Relaxed crystal structures

Mn3Ti3O8 (C2/m), relaxed in r2SCAN+U:
{"group": "I2/m", "cell": {"a": 6.146, "b": 6.113, "c": 8.664, "beta": 88.87}, "sites": [["Mn", "2a", 0, 0, 0], ["Mn", "4i", 0.7533, 0, 0.3765], ["Ti", "2d", 0.5, 0, 0], ["Ti", "4e", 0.25, 0.25, 0.25], ["O", "8j", 0.2693, 0.2257, 0.0097], ["O", "4i", 0.0408, 0, 0.2489], ["O", "4i", 0.4867, 0, 0.2325]]}

Mn3Ti3O8 (Imm2), relaxed in r2SCAN+U:
{"group": "Imm2", "cell": {"a": 6.178, "b": 6.108, "c": 8.653}, "sites": [["Ti", "2a", 0, 0, 0.133], ["Mn", "2b", 0, 0.5, 0.8764], ["Ti", "4d", 0, 0.2457, 0.5068], ["Mn", "4c", 0.2467, 0, 0.7507], ["O", "4d", 0, 0.247, 0.2584], ["O", "4c", 0.2463, 0, 0.0078], ["O", "4d", 0, 0.2419, 0.7282], ["O", "4c", 0.2202, 0, 0.5007]]}

Mn3Ti3O8 (P21/c), relaxed in r2SCAN+U:
{"group": "P2_1/c", "cell": {"a": 6.148, "b": 8.662, "c": 6.124, "beta": 90.56}, "sites": [["Mn", "2a", 0, 0, 0], ["Mn", "4e", 0.7525, 0.3765, -0.0011], ["Ti", "2b", 0.5, 0, 0], ["Ti", "4e", 0.2539, 0.2486, 0.2446], ["O", "4e", 0.2735, 0.0097, 0.2283], ["O", "4e", 0.2689, 0.008, 0.7784], ["O", "4e", 0.0394, 0.2531, 0.009], ["O", "4e", 0.4834, 0.2314, 0.9892]]}

Mn3Ti3O8 (P2/c), relaxed in r2SCAN+U:
{"group": "P2/n", "cell": {"a": 6.083, "b": 6.166, "c": 8.675, "beta": 90.3}, "sites": [["Mn", "2a", 0, 0, 0], ["Mn", "4g", 0.9999, 0.248, 0.6229], ["Ti", "2c", 0, 0.5, 0], ["Ti", "2e", 0.25, 0.253, 0.25], ["Ti", "2f", 0.25, 0.7462, 0.75], ["O", "4g", 0.011, 0.0343, 0.2517], ["O", "4g", 0.0121, 0.4789, 0.2405], ["O", "4g", 0.2292, 0.7305, 0.9792], ["O", "4g", 0.2373, 0.2581, 0.0222]]}

Mn5Ti7O16 (P-1), relaxed in r2SCAN+U:
{"group": "P-1", "cell": {"a": 6.131, "b": 10.513, "c": 10.681, "alpha": 99.74, "beta": 106.31, "gamma": 90.08}, "sites": [["Mn", "1a", 0, 0, 0], ["Mn", "1e", 0.5, 0.5, 0], ["Mn", "2i", 0.031, 0.3445, 0.0622], ["Mn", "2i", 0.2182, 0.4063, 0.4365], ["Mn", "2i", 0.2837, 0.0927, 0.5644], ["Mn", "2i", 0.4651, 0.1565, 0.9391], ["Ti", "2i", 0.1189, 0.8724, 0.749], ["Ti", "2i", 0.1245, 0.3735, 0.7495], ["Ti", "2i", 0.1241, 0.8751, 0.251], ["Ti", "2i", 0.25, 0.7492, 0.5], ["Ti", "2i", 0.3688, 0.1212, 0.2491], ["Ti", "2i", 0.376, 0.6249, 0.7485], ["Ti", "2i", 0.3784, 0.6253, 0.2486], ["O", "2i", 0.0478, 0.203, 0.6308], ["O", "2i", 0.0603, 0.1808, 0.1421], ["O", "2i", 0.0707, 0.6864, 0.1393], ["O", "2i", 0.096, 0.687, 0.6314], ["O", "2i", 0.1557, 0.0592, 0.8582], ["O", "2i", 0.1798, 0.0622, 0.3631], ["O", "2i", 0.1968, 0.5816, 0.3717], ["O", "2i", 0.1993, 0.5548, 0.8535], ["O", "2i", 0.3056, 0.9155, 0.628], ["O", "2i", 0.3109, 0.9511, 0.1392], ["O", "2i", 0.3223, 0.448, 0.6398], ["O", "2i", 0.3457, 0.438, 0.1422], ["O", "2i", 0.404, 0.8097, 0.3675], ["O", "2i", 0.4278, 0.8007, 0.8556], ["O", "2i", 0.4385, 0.322, 0.8597], ["O", "2i", 0.4584, 0.3042, 0.3644]]}

Mn3Ti3O8 (P43212), relaxed in r2SCAN+U:
{"group": "P4_32_12", "cell": {"a": 8.631, "c": 8.731}, "sites": [["Mn", "4a", 0.1253, 0.1253, 0], ["Mn", "8b", 0.7536, 0.001, 0.1279], ["Ti", "4a", 0.6305, 0.6305, 0], ["Ti", "8b", 0.3766, 0.8783, 0.0052], ["O", "8b", 0.6203, 0.858, 0.9942], ["O", "8b", 0.1061, 0.3762, 0.9843], ["O", "8b", 0.1381, 0.8731, 0.0223], ["O", "8b", 0.4, 0.6417, -0.0016]]}

MnTi3O6 (P1), relaxed in r2SCAN+U:
{"group": "P1", "cell": {"a": 5.144, "b": 5.149, "c": 9.823, "alpha": 89.89, "beta": 75.33, "gamma": 60.42}, "sites": [["Mn", "1a", 0, 0, 0], ["Mn", "1a", 0.2892, 0.8576, 0.5759], ["Ti", "1a", 0.2787, 0.3692, 0.0701], ["Ti", "1a", 0.4884, 0.7623, 0.264], ["Ti", "1a", 0.4926, 0.2456, 0.7593], ["Ti", "1a", 0.7782, 0.6177, 0.8186], ["Ti", "1a", 0.7789, 0.1268, 0.3137], ["Ti", "1a", 0.9884, 0.5072, 0.5115], ["O", "1a", 0.0678, 0.1372, 0.4066], ["O", "1a", 0.0723, 0.5945, 0.9089], ["O", "1a", 0.1935, 0.2692, 0.6695], ["O", "1a", 0.1972, 0.7597, 0.1752], ["O", "1a", 0.4103, 0.4876, 0.4111], ["O", "1a", 0.4228, 0.9893, 0.9154], ["O", "1a", 0.5867, 0.074, 0.1705], ["O", "1a", 0.6065, 0.5425, 0.6693], ["O", "1a", 0.6683, 0.3383, 0.9114], ["O", "1a", 0.7027, 0.8295, 0.4035], ["O", "1a", 0.879, 0.8502, 0.6619], ["O", "1a", 0.8964, 0.3762, 0.1675]]}

MnTi3O6 (C2/c), relaxed in r2SCAN+U:
{"group": "C2/c", "cell": {"a": 13.515, "b": 9.622, "c": 9.487, "beta": 134.24}, "sites": [["Mn", "4c", 0.25, 0.25, 0], ["Mn", "4d", 0.25, 0.25, 0.5], ["Ti", "4e", 0, 0.0263, 0.25], ["Ti", "4e", 0, 0.5329, 0.25], ["Ti", "8f", 0.0289, 0.2484, 0.0341], ["Ti", "8f", 0.2479, 0.4982, 0.7811], ["O", "8f", 0.0971, 0.1138, 0.9439], ["O", "8f", 0.1001, 0.3867, 0.2575], ["O", "8f", 0.1212, 0.1506, 0.5249], ["O", "8f", 0.123, 0.354, 0.7259], ["O", "8f", 0.1379, 0.3985, 0.0199], ["O", "8f", 0.1407, 0.0962, 0.2632]]}
